Relaxed structures: Fm-3m Th(111) on 4H SiC(0001)B

3 cells of Th(111) on 4 of SiC(0001)B, with [11-2] along [11-20]; the film is strained by +0.0% and +0.0% in the plane and +0.6% along its normal. The learned potential PET-MAD placed the film on the substrate, for up to three pairs of terminations. DFT then relaxed up to 6 Å on each side of the interface, with the rest of the substrate held and the rest of the film rigid, and the same atoms of each slab alone.

The interface (C40Si40Th12), relaxed in r2SCAN+rVV10:
92
Lattice="6.1479 0 0 3.074 5.3243 0 0 0 50.4" pbc="T T F"
C 7.685 4.431 7.687
Si 4.61 0.685 8.799
Si 2.901 3.646 8.798
Si 6.318 3.648 8.802
C 4.608 2.66 9.156
Si 1.534 0.886 9.376
C 0.013 0.008 9.637
C 3.054 0.009 9.637
C 1.534 2.643 9.638
Si 4.61 2.663 11.324
Si 7.682 2.668 11.511
Si 6.152 5.321 11.512
Si 9.212 5.32 11.512
C 3.091 1.785 12.063
C 6.128 1.784 12.062
C 4.608 4.417 12.062
C 7.682 4.436 12.099
Si 3.074 1.775 13.974
Si 6.148 1.775 13.974
Si 4.611 4.437 13.974
Si 7.685 4.437 13.974
C 0 0 14.604
C 3.074 0 14.604
C 1.537 2.662 14.604
C 4.611 2.662 14.604
Si 0 0 16.49
Si 3.074 0 16.49
Si 1.537 2.662 16.49
Si 4.611 2.662 16.49
C 1.537 0.887 17.113
C 4.611 0.887 17.113
C 3.074 3.549 17.113
C 6.148 3.549 17.113
Si 1.537 0.887 19.005
Si 4.611 0.887 19.005
Si 3.074 3.549 19.005
Si 6.148 3.549 19.005
C 0 0 19.636
C 3.074 0 19.636
C 1.537 2.662 19.636
C 4.611 2.662 19.636
Si 0 0 21.521
Si 3.074 0 21.521
Si 1.537 2.662 21.521
Si 4.611 2.662 21.521
C 3.074 1.775 22.145
C 6.148 1.775 22.145
C 4.611 4.437 22.145
C 7.685 4.437 22.145
Si 3.074 1.775 24.037
Si 6.148 1.775 24.037
Si 4.611 4.437 24.037
Si 7.685 4.437 24.037
C 0 0 24.667
C 3.074 0 24.667
C 1.537 2.662 24.667
C 4.611 2.662 24.667
Si 0 0 26.553
Si 3.074 0 26.553
Si 1.537 2.662 26.553
Si 4.611 2.662 26.553
C 1.535 0.883 27.183
C 4.612 0.887 27.178
C 3.075 3.552 27.173
C 6.148 3.552 27.168
Si 1.533 0.872 29.085
Si 4.611 0.881 29.073
Si 3.075 3.555 29.064
Si 6.149 3.557 29.056
C 4.616 2.663 29.675
C 7.683 2.661 29.662
C 6.153 5.322 29.715
C 9.211 5.319 29.736
Si 1.554 2.635 31.516
Si 4.635 2.695 31.544
Si 3.111 0.024 31.632
Si 9.158 5.312 31.67
C 3.075 1.827 32.236
C 6.175 1.833 32.268
C 4.642 4.405 32.262
Th 7.506 3.921 34.095
Th 1.335 0.443 34.333
Th 4.469 2.099 34.396
Th 3.413 0.227 37.241
Th 6.507 2.082 37.246
Th 3.353 3.832 37.243
Th 5.454 0.279 40.105
Th 2.38 2.054 40.105
Th 5.454 3.829 40.105
Th 1.358 0.304 42.846
Th 4.432 2.078 42.846
Th 7.506 3.853 42.846

The strained slab of Fm-3m Th(111) alone (Th12), relaxed in r2SCAN+rVV10:
12
Lattice="6.1479 0 0 3.074 5.3243 0 0 0 21.6" pbc="T T F"
Th 1.037 0.457 6.581
Th 4.113 2.231 6.579
Th 7.186 4.004 6.581
Th 3.091 0.451 9.427
Th 6.163 2.226 9.431
Th 3.09 4 9.429
Th 5.157 0.436 12.274
Th 2.083 2.211 12.274
Th 5.157 3.986 12.274
Th 1.061 0.461 15.015
Th 4.135 2.235 15.015
Th 7.209 4.01 15.015

The interface (C40Si40Th12), relaxed in r2SCAN+rVV10:
92
Lattice="6.1479 0 0 3.074 5.3243 0 0 0 48" pbc="T T F"
Si 1.573 0.908 7.167
Si 4.57 0.908 7.168
Si 3.072 3.503 7.166
C 9.22 5.322 7.415
C 3.072 0.026 7.45
C 1.562 2.645 7.456
C 4.585 2.647 7.452
Si 4.617 2.666 9.335
Si 7.678 2.666 9.338
Si 6.146 5.317 9.335
Si 6.146 0 9.428
C 3.073 1.774 9.987
C 6.147 1.779 9.969
C 4.613 4.434 9.969
C 7.68 4.435 9.969
Si 3.074 1.775 11.874
Si 6.148 1.775 11.874
Si 4.611 4.437 11.874
Si 7.685 4.437 11.874
C 0 0 12.504
C 3.074 0 12.504
C 1.537 2.662 12.504
C 4.611 2.662 12.504
Si 0 0 14.39
Si 3.074 0 14.39
Si 1.537 2.662 14.39
Si 4.611 2.662 14.39
C 1.537 0.887 15.013
C 4.611 0.887 15.013
C 3.074 3.549 15.013
C 6.148 3.549 15.013
Si 1.537 0.887 16.905
Si 4.611 0.887 16.905
Si 3.074 3.549 16.905
Si 6.148 3.549 16.905
C 0 0 17.536
C 3.074 0 17.536
C 1.537 2.662 17.536
C 4.611 2.662 17.536
Si 0 0 19.422
Si 3.074 0 19.422
Si 1.537 2.662 19.422
Si 4.611 2.662 19.422
C 3.074 1.775 20.045
C 6.148 1.775 20.045
C 4.611 4.437 20.045
C 7.685 4.437 20.045
Si 3.074 1.775 21.937
Si 6.148 1.775 21.937
Si 4.611 4.437 21.937
Si 7.685 4.437 21.937
C 0 0 22.567
C 3.074 0 22.567
C 1.537 2.662 22.567
C 4.611 2.662 22.567
Si 0 0 24.453
Si 3.074 0 24.453
Si 1.537 2.662 24.453
Si 4.611 2.662 24.453
C 1.537 0.887 25.076
C 4.611 0.887 25.076
C 3.074 3.549 25.076
C 6.148 3.549 25.076
Si 1.531 0.886 26.966
Si 4.616 0.885 26.967
Si 3.074 3.542 26.971
Si 6.147 3.555 26.977
C 3.073 0.022 27.596
C 1.533 2.655 27.6
C 4.614 2.654 27.601
C 3.074 5.314 27.595
Si 3.074 0.001 29.49
Si 4.623 2.653 29.491
Si 7.671 2.655 29.49
Si 3.074 5.273 29.488
C 6.148 1.721 30.139
C 4.64 4.418 30.098
C 7.656 4.422 30.096
C 3.072 1.828 30.192
Si 3.045 2.985 32.014
Th 6.149 3.306 32.235
Th 1.517 0.512 32.322
Th 4.627 0.529 32.326
Th 3.148 3.136 34.938
Th 6.154 1.318 35.508
Th 6.216 4.819 35.475
Th 2.085 1.266 38.286
Th 5.159 3.041 38.286
Th 8.233 4.815 38.286
Th 4.137 1.29 41.027
Th 7.211 3.065 41.027
Th 4.137 4.84 41.027

The interface (C40Si40Th12), relaxed in r2SCAN+rVV10:
92
Lattice="6.1479 0 0 3.074 5.3243 0 0 0 48" pbc="T T F"
Si 4.613 2.718 6.748
Si 3.12 5.3 6.749
Si 6.101 5.298 6.751
C 1.537 0.869 7.001
C 4.61 0.888 6.972
C 3.093 3.561 7.002
C 6.135 3.558 7
Si 1.537 0.919 8.864
Si 3.049 3.534 8.864
Si 6.177 3.534 8.863
Si 4.612 0.889 8.975
C 1.538 2.662 9.53
C 4.612 2.668 9.511
C 3.079 5.322 9.51
C 6.144 5.322 9.51
Si 0 0 11.411
Si 3.074 0 11.411
Si 1.537 2.662 11.411
Si 4.611 2.662 11.411
C 3.074 1.775 12.034
C 6.148 1.775 12.034
C 4.611 4.437 12.034
C 7.685 4.437 12.034
Si 3.074 1.775 13.926
Si 6.148 1.775 13.926
Si 4.611 4.437 13.926
Si 7.685 4.437 13.926
C 0 0 14.557
C 3.074 0 14.557
C 1.537 2.662 14.557
C 4.611 2.662 14.557
Si 0 0 16.442
Si 3.074 0 16.442
Si 1.537 2.662 16.442
Si 4.611 2.662 16.442
C 1.537 0.887 17.065
C 4.611 0.887 17.065
C 3.074 3.549 17.065
C 6.148 3.549 17.065
Si 1.537 0.887 18.957
Si 4.611 0.887 18.957
Si 3.074 3.549 18.957
Si 6.148 3.549 18.957
C 0 0 19.588
C 3.074 0 19.588
C 1.537 2.662 19.588
C 4.611 2.662 19.588
Si 0 0 21.474
Si 3.074 0 21.474
Si 1.537 2.662 21.474
Si 4.611 2.662 21.474
C 3.074 1.775 22.097
C 6.148 1.775 22.097
C 4.611 4.437 22.097
C 7.685 4.437 22.097
Si 3.074 1.775 23.989
Si 6.148 1.775 23.989
Si 4.611 4.437 23.989
Si 7.685 4.437 23.989
C 0 0 24.619
C 3.074 0 24.619
C 1.537 2.662 24.619
C 4.611 2.662 24.619
Si 3.076 0.002 26.504
Si 1.542 2.668 26.508
Si 4.611 2.664 26.515
Si 3.071 5.319 26.511
C 1.534 0.889 27.127
C 4.61 0.881 27.129
C 3.074 3.55 27.143
C 6.157 3.558 27.115
Si 1.537 0.899 29.012
Si 4.613 0.889 29.031
Si 6.157 3.552 29.004
Si 3.081 3.543 29.064
C 4.636 2.661 29.579
C 3.059 0.007 29.711
C 7.68 2.663 29.714
C 9.218 5.322 29.728
Si 4.946 2.651 31.422
Th 7.533 4.465 31.682
Th 1.314 0.829 31.944
Th 3.524 2.673 33.733
Th 6.136 2.648 35.763
Th 2.793 0.683 35.879
Th 2.798 4.627 35.883
Th 0.846 0.884 38.845
Th 3.92 2.659 38.845
Th 6.994 4.434 38.845
Th 2.898 0.909 41.586
Th 5.972 2.683 41.586
Th 2.898 4.458 41.586
